Crystal record: Ra2NaAg3Si2S8 (P2)

This crystal was derived from RaAg2SiSe4 (I222; itself a constructed crystal) by replacing Se by S, then replacing 25% of the Ag by Na in an ordered pattern.

How was it computed?
VASP relaxed the cell in PBEsol, with PBE PAW potentials (Na_pv, Si, S, Ag, Ra_sv), a 450 eV cutoff, Gaussian smearing of 0.02 eV. That geometry also served for the hybrid HSE06 (VASP). A copy was also relaxed with the machine-learned potential PET-MAD-S 1.6.

Computing times, on virtual CPUs of a shared AMD EPYC server
Method | k-points | One run
PBEsol (VASP) | 4×4×4 | 3.3 min on 4 CPUs
HSE06 (VASP) | 2×2×2 | 3.9 min on 16 CPUs
HSE12s (VASP) | 2×2×2 | 4.2 min on 16 CPUs
PET-MAD-S 1.6 | n/a | under 1 s on 1 CPU
One run is the wall time to compute the 16-atom cell from scratch, at fixed geometry with those k-points, plus any analysis of its bands, orbitals and charges, which differs between methods.

Spin-orbit coupling is left out of the properties listed below, though the crystal holds Ra. The formation energy's elemental references include the S8 molecule. Optical values are for the mean permittivity over polarisations, from direct transitions, broadened by 0.1 eV or more, and lack excitons, local fields and phonons. They have a k-mesh of their own (6×6×6), which can leave them a few per cent off. For HSE06 they come from the transitions of PBEsol, all moved by the difference between the direct gaps, which can jump by a few tenths of an eV where that gap changes its k-point or its bands. The onset of absorption is not the band gap. In tests on known crystals, it was typically 23% too low in PBEsol and 8% too low in r2SCAN, but 9% too high with the hybrid HSE06.

Where are the atoms?
Monoclinic, P2 (No. 3), with a = 6.740 Å, b = 8.128 Å, c = 6.779 Å, β = 90.1°
Si 1b (0, 0.998, 1/2), 1c (1/2, 0.501, 0)
S 2e (0.184, 0.848, 0.686), 2e (0.673, 0.353, 0.192), 2e (0.191, 0.147, 0.325), 2e (0.312, 0.651, 0.181)
Na 1a (0, 0.255, 0)
Ag 1d (1/2, 0.757, 1/2), 1a (0, 0.743, 0), 1d (1/2, 0.247, 1/2)
Ra 1c (1/2, 0.999, 0), 1b (0, 0.501, 1/2)

What is known of its stability?
At 0 K, PET-MAD-S 1.6 finds no imaginary vibration in a supercell of 64 atoms.

What does the calculation predict?
Property | PBEsol | HSE06 | PET-MAD-S 1.6
Band gap (eV) | 1.30 | 2.50 | n/a
Formation energy (eV/atom) | −1.003 | n/a | −1.178
Volume per atom (Å³) | 23.21 | n/a | 24.58
Onset of strong absorption (10 per μm), in eV | 2.88 | 3.98 | n/a

In PBEsol the gap is direct in this ordered cell; the valence edge is mainly S p and Ag d; the conduction edge is mainly Ag s and S s. r2SCAN in the program VASP has no result, as its relaxation didn't settle in 14 steps.